Relaxed structures: P21/m Ir4Si5(001) on Fm-3m TiN(100)

3 cells of Ir4Si5(001) on 7 of TiN(100), with [1-10] along [01-3]; the film is strained by +1.5% and −3.3% in the plane and +0.6% along its normal. The learned potential PET-MAD placed the film on the substrate, for up to three pairs of terminations. DFT then relaxed up to 6 Å on each side of the interface, with the rest of the substrate held and the rest of the film rigid, and the same atoms of each slab alone.

The interface (24 Ir, 42 N, 30 Si and 42 Ti atoms), relaxed in r2SCAN+rVV10:
138
Lattice="2.9929 5.9858 0 -8.9787 2.9929 0 0 0 38.4" pbc="T T F"
N -8.977 2.993 7.472
N -5.984 2.993 7.472
N -2.991 2.993 7.472
N 0.001 2.993 7.472
N -5.984 5.985 7.472
N -2.991 5.985 7.472
N 0.001 5.985 7.472
Ti -1.496 1.494 7.655
Ti -7.482 4.487 7.655
Ti -4.489 4.487 7.655
Ti -1.496 4.487 7.655
Ti 1.497 4.487 7.655
Ti -4.489 7.48 7.655
Ti -1.496 7.48 7.655
N -1.497 1.495 9.635
N -7.482 4.488 9.635
N -4.49 4.488 9.635
N -1.497 4.488 9.635
N 1.496 4.488 9.635
N -4.49 7.481 9.635
N -1.497 7.481 9.635
Ti -5.988 2.991 9.656
Ti -2.995 2.991 9.656
Ti -0.002 2.991 9.656
Ti -5.988 5.984 9.656
Ti -2.995 5.984 9.656
Ti -0.002 5.984 9.656
Ti 2.991 5.984 9.656
Ti -1.499 1.496 11.736
Ti -7.485 4.489 11.736
Ti -4.492 4.489 11.736
Ti -1.499 4.489 11.736
Ti 1.494 4.489 11.736
Ti -4.492 7.482 11.736
Ti -1.499 7.482 11.736
N -5.986 2.992 11.765
N -2.993 2.992 11.765
N 0 2.992 11.765
N -5.986 5.984 11.765
N -2.993 5.985 11.765
N 0 5.984 11.765
N 2.992 5.984 11.765
N -4.494 4.487 13.827
N -1.497 4.492 13.83
N -4.491 7.48 13.841
N -1.497 7.48 13.85
Ti 0.001 0.003 13.902
N -1.5 1.492 13.863
Ti -5.99 2.99 13.876
Ti -2.992 2.99 13.874
Ti -0.013 2.983 13.9
N -7.484 4.491 13.851
N 1.492 4.489 13.864
Ti -5.996 5.992 13.879
Ti -2.995 5.989 13.861
Ti 0.006 5.981 13.894
N -5.978 2.992 15.921
Ti -4.467 4.508 15.929
Ti -1.516 4.487 15.925
Ti -1.486 1.48 15.995
N -3.002 2.981 15.979
N 0.003 2.993 15.969
Ti -7.491 4.457 15.985
Ti 1.48 4.498 16.016
N -5.996 5.978 15.972
N -2.995 5.992 15.986
N -0.007 5.973 15.984
N 2.983 5.971 16.006
Ti -4.51 7.479 15.955
Ti -1.492 7.468 15.965
Ti -5.905 2.943 17.924
Ti -0.16 2.975 17.976
Ti -2.956 3.12 18.026
N -4.526 4.499 17.986
N -1.505 4.519 17.99
Ti -0.069 5.946 18.034
Ti -5.917 6.019 17.991
N -7.458 4.491 18.089
Ti -3.072 5.9 18.113
N -4.454 7.488 18.085
N -1.478 7.469 18.12
Ti -5.907 8.926 18.065
N -1.495 1.431 18.308
N 1.441 4.456 18.253
Si -6.92 4.262 19.776
Si -1.524 7.407 19.893
Si 0.795 4.29 19.968
Si -1.342 1.236 20.196
Si -3.11 4.143 20.51
Si -5.069 7.224 20.649
Ir -0.148 6.047 21.15
Ir -5.264 3.173 21.18
Ir -0.994 3.259 21.207
Ir -8.365 3.415 21.256
Ir -6.92 5.955 21.322
Ir -3.049 6.334 21.254
Si -3.011 2.236 22.29
Si -4.898 5.217 22.362
Si 1.892 5.182 22.366
Si 0.497 2.238 23.135
Si -6.477 2.256 23.101
Si -1.466 5.241 23.073
Ir -8.547 3.049 24.023
Ir -1.563 3.085 24
Ir -4.504 3.332 23.992
Ir -3.517 6.055 24.04
Ir 0.471 6.34 24.004
Ir -6.52 6.319 24.051
Si -6.586 4.136 24.929
Si 0.391 4.161 24.934
Si -1.588 7.155 24.94
Si -1.057 1.204 25.721
Si -3.053 4.197 25.721
Si -5.048 7.189 25.721
Ir -5.019 3.057 26.826
Ir -7.95 3.367 26.788
Ir -0.967 3.367 26.788
Ir -7.015 6.05 26.826
Ir -0.031 6.05 26.826
Ir -2.962 6.36 26.788
Si -2.924 2.263 27.416
Si -4.919 5.255 27.416
Si 2.064 5.255 27.416
Si 0.358 2.142 28.43
Si -1.637 5.135 28.43
Si -3.632 8.128 28.43
Si -4.358 3.47 29.179
Si -6.354 6.463 29.179
Si 0.63 6.463 29.179
Ir -2.089 2.823 29.533
Ir -4.084 5.816 29.533
Ir 2.9 5.816 29.533
Ir -5.9 2.461 30.604
Ir 1.084 2.461 30.604
Ir -0.911 5.454 30.604
Si -3.708 1.756 30.97
Si -5.704 4.749 30.97
Si 1.28 4.749 30.97

The strained slab of P21/m Ir4Si5(001) alone (24 Ir and 30 Si atoms), relaxed in r2SCAN+rVV10:
54
Lattice="2.9929 5.9858 0 -8.9787 2.9929 0 0 0 25.6" pbc="T T F"
Si -6.498 4.262 7.223
Si 0.485 4.263 7.223
Si -1.51 7.256 7.224
Si -1.14 1.18 8.043
Si -3.136 4.174 8.043
Si -5.133 7.165 8.039
Ir -5.103 3.053 8.685
Ir -8.073 3.351 8.729
Ir -1.09 3.354 8.729
Ir -7.1 6.044 8.684
Ir -0.115 6.045 8.684
Ir -3.087 6.348 8.729
Si -3.005 2.231 9.761
Si -5.001 5.224 9.761
Si 1.982 5.223 9.761
Si -6.49 2.236 10.538
Si 0.493 2.236 10.538
Si -1.502 5.229 10.538
Ir -8.559 3.05 11.487
Ir -1.575 3.051 11.487
Ir -4.535 3.322 11.479
Ir -3.57 6.043 11.487
Ir -6.53 6.315 11.479
Ir 0.454 6.315 11.478
Si -6.604 4.139 12.379
Si 0.38 4.139 12.379
Si -1.615 7.132 12.379
Si -1.075 1.193 13.176
Si -3.07 4.186 13.176
Si -5.065 7.179 13.176
Ir -7.968 3.356 14.244
Ir -0.985 3.356 14.244
Ir -2.98 6.349 14.244
Ir -5.037 3.046 14.282
Ir -7.032 6.039 14.282
Ir -0.049 6.039 14.282
Si -2.941 2.252 14.872
Si -4.937 5.245 14.872
Si 2.047 5.245 14.872
Si 0.341 2.131 15.886
Si -1.655 5.124 15.886
Si -3.65 8.117 15.886
Si -4.376 3.459 16.635
Si -6.371 6.452 16.635
Si 0.612 6.452 16.635
Ir -2.106 2.812 16.988
Ir -4.101 5.805 16.988
Ir 2.882 5.805 16.988
Ir -5.917 2.45 18.06
Ir 1.066 2.45 18.06
Ir -0.929 5.443 18.06
Si -3.726 1.746 18.426
Si -5.721 4.739 18.426
Si 1.263 4.739 18.426

The interface (24 Ir, 42 N, 30 Si and 42 Ti atoms), relaxed in r2SCAN+rVV10:
138
Lattice="2.9929 5.9858 0 -8.9787 2.9929 0 0 0 38.4" pbc="T T F"
N -8.977 2.993 7.334
N -5.984 2.993 7.334
N -2.991 2.993 7.334
N 0.001 2.993 7.334
N -5.984 5.985 7.334
N -2.991 5.985 7.334
N 0.001 5.985 7.334
Ti -1.496 1.494 7.516
Ti -7.482 4.487 7.516
Ti -4.489 4.487 7.516
Ti -1.496 4.487 7.516
Ti 1.497 4.487 7.516
Ti -4.489 7.48 7.516
Ti -1.496 7.48 7.516
N -1.497 1.495 9.497
Ti -5.988 2.991 9.517
Ti -2.995 2.991 9.517
Ti -0.002 2.991 9.517
N -7.482 4.488 9.497
N -4.49 4.488 9.497
N -1.497 4.488 9.497
N 1.496 4.488 9.497
Ti -5.988 5.984 9.517
Ti -2.995 5.984 9.517
Ti -0.002 5.984 9.517
Ti 2.991 5.984 9.517
N -4.49 7.481 9.497
N -1.497 7.481 9.497
Ti -1.499 1.496 11.597
N -5.986 2.992 11.627
N -2.993 2.992 11.627
N 0 2.992 11.627
Ti -7.485 4.489 11.597
Ti -4.492 4.489 11.597
Ti -1.499 4.489 11.597
Ti 1.494 4.489 11.597
N -5.986 5.984 11.627
N -2.993 5.985 11.627
N 0 5.984 11.627
N 2.992 5.984 11.627
Ti -4.492 7.482 11.597
Ti -1.499 7.482 11.597
N -4.489 1.498 13.706
N -1.502 1.492 13.724
Ti -2.984 2.998 13.745
N -7.481 4.491 13.719
N -4.489 4.484 13.711
N -1.498 4.493 13.691
N 1.494 4.492 13.709
Ti -2.994 5.989 13.694
Ti -0.007 5.982 13.746
N -4.492 7.48 13.697
Ti 0.001 0.01 13.751
Ti -5.994 2.983 13.755
Ti -0.006 2.983 13.755
Ti -5.986 5.989 13.753
Ti -1.478 1.514 15.836
N -5.973 3.003 15.826
Ti -4.434 4.515 15.796
Ti -1.523 4.484 15.789
Ti 1.48 4.483 15.828
N -5.988 5.981 15.815
N -2.994 5.985 15.846
N -0.005 5.992 15.821
Ti -1.539 7.447 15.804
Ti -4.477 7.472 15.792
N -3.007 2.976 15.86
N 0.001 2.994 15.873
Ti -7.498 4.471 15.851
N 2.982 5.975 15.88
Ti -5.989 2.9 17.807
Ti -5.911 6.041 17.791
Ti -0.081 5.953 17.812
Ti -8.96 2.997 17.936
Ti -0.093 3.002 17.924
Ti -2.882 3.061 17.907
N -4.449 4.505 17.902
N -1.522 4.524 17.925
N -4.467 7.482 17.94
N -1.498 1.48 17.973
N 1.435 4.484 17.983
N -1.531 7.446 17.978
N -7.431 4.508 18.074
Ti -3.059 5.962 18.298
Si -4.283 1.653 19.819
Si -6.824 4.493 19.788
Si 1.233 4.638 19.856
Ir -4.479 4.03 20.019
Ir -1.968 1.016 20.079
Ir -5.72 6.576 20.393
Ir -0.611 3.517 21.072
Ir -2.903 6.404 21.128
Ir -8.152 3.517 21.375
Si -0.554 5.849 21.538
Si -5.818 2.812 21.605
Si -7.493 5.865 21.747
Si -3.562 4.149 22.264
Si -1.47 1.242 22.378
Si -5.349 7.242 22.571
Si -0.143 4.064 23.339
Si -2.097 7.004 23.309
Si -7.136 4.049 23.445
Ir -2.134 3.008 23.921
Ir -5.056 3.22 23.95
Ir -4.032 5.895 24.001
Ir -7.024 6.258 24.031
Ir -0.033 6.252 23.974
Ir 2.865 5.982 24.057
Si 0.021 2.142 25.109
Si -1.975 5.135 25.109
Si -3.97 8.128 25.109
Si -3.406 2.172 25.883
Si -5.402 5.165 25.883
Si 1.582 5.165 25.883
Ir -5.472 2.993 26.796
Ir -8.435 3.28 26.77
Ir -1.451 3.28 26.77
Ir -7.468 5.986 26.796
Ir -0.484 5.986 26.796
Ir -3.447 6.272 26.77
Si -1.526 1.104 27.72
Si -3.521 4.097 27.72
Si -5.517 7.09 27.72
Si -6.992 4.133 28.512
Si -0.009 4.133 28.512
Si -2.004 7.126 28.512
Ir -1.962 2.979 29.52
Ir -3.957 5.972 29.52
Ir -5.953 8.965 29.52
Ir -4.926 3.3 29.592
Ir -6.921 6.293 29.592
Ir 0.062 6.293 29.592
Si 0.099 2.165 30.199
Si -1.897 5.158 30.199
Si -3.892 8.151 30.199
Si -3.481 2.112 31.098
Si -5.476 5.105 31.098
Si 1.508 5.105 31.098

The strained slab of P21/m Ir4Si5(001) alone (24 Ir and 30 Si atoms), relaxed in r2SCAN+rVV10:
54
Lattice="2.9929 5.9858 0 -8.9787 2.9929 0 0 0 25.6" pbc="T T F"
Si -6.526 4.443 7.099
Si -4.406 1.623 7.198
Si 0.878 4.653 7.252
Ir -2.189 0.961 7.573
Ir -4.297 3.942 7.567
Ir -5.98 6.664 7.58
Ir -0.849 3.542 8.623
Ir -2.998 6.493 8.637
Ir -8.069 3.526 8.688
Si -5.764 2.856 9.003
Si 1.364 2.853 9.014
Si -0.707 5.87 8.982
Si -3.44 4.183 9.717
Si -1.436 1.223 9.758
Si -5.391 7.18 9.757
Si -2.148 7.049 10.748
Si -7.151 4.057 10.778
Si -0.136 4.068 10.763
Ir -5.061 3.263 11.335
Ir -0.061 6.266 11.344
Ir -2.11 2.973 11.368
Ir -4.086 5.94 11.397
Ir 2.876 5.945 11.391
Ir -7.029 6.253 11.352
Si -0.004 2.133 12.477
Si -1.999 5.126 12.477
Si -3.995 8.119 12.477
Si -3.431 2.163 13.25
Si -5.426 5.155 13.25
Si 1.557 5.155 13.25
Ir -8.46 3.271 14.137
Ir -1.476 3.271 14.137
Ir -3.471 6.263 14.137
Ir -5.497 2.984 14.163
Ir 1.486 2.984 14.163
Ir -0.509 5.977 14.163
Si -1.551 1.095 15.087
Si -3.546 4.088 15.087
Si -5.541 7.081 15.087
Si -7.017 4.124 15.879
Si -0.033 4.124 15.879
Si -2.029 7.117 15.879
Ir -1.987 2.97 16.887
Ir -3.982 5.963 16.887
Ir -5.977 8.956 16.887
Ir -4.951 3.291 16.959
Ir -6.946 6.284 16.959
Ir 0.038 6.284 16.959
Si 0.074 2.156 17.567
Si -1.921 5.149 17.567
Si -3.917 8.142 17.567
Si -3.505 2.103 18.465
Si -5.5 5.096 18.465
Si 1.483 5.096 18.465

The interface (24 Ir, 42 N, 30 Si and 42 Ti atoms), relaxed in r2SCAN+rVV10:
138
Lattice="2.9929 5.9858 0 -8.9787 2.9929 0 0 0 38.4" pbc="T T F"
N -8.977 2.993 7.439
N -5.984 2.993 7.439
N -2.991 2.993 7.439
N 0.001 2.993 7.439
N -5.984 5.985 7.439
N -2.991 5.985 7.439
N 0.001 5.985 7.439
Ti -1.496 1.494 7.622
Ti -7.482 4.487 7.622
Ti -4.489 4.487 7.622
Ti -1.496 4.487 7.622
Ti 1.497 4.487 7.622
Ti -4.489 7.48 7.622
Ti -1.496 7.48 7.622
N -1.497 1.495 9.602
Ti -5.988 2.991 9.623
Ti -2.995 2.991 9.623
Ti -0.002 2.991 9.623
N -7.482 4.488 9.602
N -4.49 4.488 9.602
N -1.497 4.488 9.602
N 1.496 4.488 9.602
Ti -5.988 5.984 9.623
Ti -2.995 5.984 9.623
Ti -0.002 5.984 9.623
Ti 2.991 5.984 9.623
N -4.49 7.481 9.602
N -1.497 7.481 9.602
Ti -1.499 1.496 11.703
N -5.986 2.992 11.732
N -2.993 2.992 11.732
N 0 2.992 11.732
Ti -7.485 4.489 11.703
Ti -4.492 4.489 11.703
Ti -1.499 4.489 11.703
Ti 1.494 4.489 11.703
N -5.986 5.984 11.732
N -2.993 5.985 11.732
N 0 5.984 11.732
N 2.992 5.984 11.732
Ti -4.492 7.482 11.703
Ti -1.499 7.482 11.703
N -1.498 1.502 13.835
Ti -3.002 2.988 13.834
Ti 0.006 3.001 13.843
N -7.486 4.495 13.834
N -4.494 4.492 13.813
N -1.497 4.489 13.795
N 1.496 4.491 13.81
Ti -5.988 5.983 13.819
Ti -2.993 5.988 13.841
Ti 0.004 5.989 13.828
N -4.494 7.484 13.828
N -1.498 7.482 13.808
Ti -5.989 3 13.863
Ti 2.985 5.986 13.856
Ti -4.471 1.506 15.919
Ti -1.505 1.511 15.935
Ti -4.502 4.505 15.933
Ti -1.49 4.5 15.892
Ti 1.512 4.491 15.918
N -2.997 5.992 15.941
Ti -4.532 7.479 15.921
N 0.002 0.017 15.995
N -5.991 2.993 15.977
N -2.993 3.006 15.99
N 0.004 3.002 15.971
Ti -7.454 4.516 15.974
N -5.987 5.992 15.993
N 0.008 5.998 15.984
N -1.507 4.495 17.882
Ti -5.938 2.97 18.01
Ti 0.005 3.134 18.048
N -4.515 4.487 18.021
N 1.518 4.495 18.027
Ti -2.929 5.981 17.988
N -4.514 7.482 18.036
N -1.479 7.469 18.027
N -1.509 1.525 18.057
Ti -3.005 3.003 18.13
N -7.482 4.491 18.06
Ti 2.877 5.959 18.058
Ti -0.001 5.976 18.17
Ti -5.93 5.967 18.357
Si -7.584 4.403 19.97
Ir -4.668 7.865 20.128
Ir -1.133 1.878 20.152
Si -0.776 4.468 20.403
Ir -3.198 5.241 20.428
Si -2.338 7.522 20.579
Si -3.32 2.809 21.137
Si -5.535 5.677 21.129
Si 1.732 5.721 21.238
Si 0.009 2.564 22.112
Si -6.95 2.723 22.235
Si -1.967 5.66 22.347
Ir 0.134 4.765 22.761
Ir -1.966 1.557 22.911
Ir -4.854 1.889 22.92
Ir -6.904 4.905 22.9
Ir -5.903 7.554 22.87
Ir -3.923 4.532 23.009
Si 0.152 0.745 23.936
Si -3.836 6.738 23.945
Si -1.838 3.7 23.97
Si 1.698 3.764 24.734
Si -5.305 3.762 24.788
Si -0.295 6.747 24.764
Ir -1.348 1.856 25.677
Ir -7.359 4.568 25.662
Ir -0.376 4.568 25.662
Ir -3.343 4.849 25.677
Ir -2.371 7.561 25.662
Ir -5.339 7.842 25.677
Si -3.422 2.669 26.59
Si -5.417 5.662 26.59
Si 1.567 5.662 26.59
Si -6.852 2.716 27.393
Si 0.132 2.716 27.393
Si -1.864 5.709 27.393
Ir -1.872 1.56 28.426
Ir -4.777 1.878 28.42
Ir -3.868 4.553 28.426
Ir -6.773 4.871 28.42
Ir 0.211 4.871 28.42
Ir -5.863 7.545 28.426
Si 0.207 0.758 29.034
Si -1.789 3.751 29.034
Si -3.784 6.744 29.034
Si -5.359 3.704 30.217
Si 1.625 3.704 30.217
Si -0.37 6.697 30.217
Si -1.228 1.969 30.918
Si -3.224 4.962 30.918
Si -5.219 7.955 30.918
Ir -7.914 4.343 30.999
Ir -0.93 4.343 30.999
Ir -2.925 7.335 30.999

The strained slab of P21/m Ir4Si5(001) alone (24 Ir and 30 Si atoms), relaxed in r2SCAN+rVV10:
54
Lattice="2.9929 5.9858 0 -8.9787 2.9929 0 0 0 24" pbc="T T F"
Ir -1.032 2.113 6.675
Ir -2.941 5.096 6.685
Ir -4.892 7.979 6.661
Si -7.79 4.336 6.806
Si -0.633 4.472 6.797
Si -2.57 7.449 6.771
Si -3.39 2.761 7.466
Si -5.268 5.738 7.546
Si 1.632 5.742 7.458
Si -7.007 2.654 8.629
Si -0.05 2.691 8.625
Si -2.01 5.681 8.652
Ir -6.925 4.874 9.115
Ir -4.916 1.898 9.212
Ir 0.089 4.881 9.202
Ir -2.01 1.583 9.3
Ir -3.978 4.547 9.307
Ir -6.002 7.572 9.289
Si 0.103 0.76 10.307
Si -1.873 3.747 10.318
Si -3.893 6.733 10.314
Si -5.319 3.788 11.125
Si 1.669 3.784 11.116
Si -0.328 6.779 11.127
Ir -1.368 1.886 12.022
Ir -7.379 4.598 12.007
Ir -0.396 4.598 12.007
Ir -3.363 4.879 12.022
Ir -2.391 7.59 12.007
Ir -5.358 7.872 12.022
Si -3.441 2.699 12.935
Si -5.437 5.692 12.935
Si 1.547 5.692 12.935
Si -6.872 2.745 13.738
Si 0.112 2.745 13.738
Si -1.883 5.738 13.738
Ir -1.892 1.589 14.771
Ir -4.797 1.907 14.765
Ir -3.888 4.582 14.771
Ir -6.792 4.9 14.765
Ir 0.191 4.9 14.765
Ir -5.883 7.575 14.771
Si 0.187 0.787 15.379
Si -1.808 3.78 15.379
Si -3.804 6.773 15.379
Si -5.378 3.733 16.562
Si 1.605 3.733 16.562
Si -0.39 6.726 16.562
Si -1.248 1.999 17.263
Ir -7.933 4.372 17.344
Ir -0.95 4.372 17.344
Si -3.243 4.992 17.263
Ir -2.945 7.365 17.344
Si -5.239 7.984 17.263
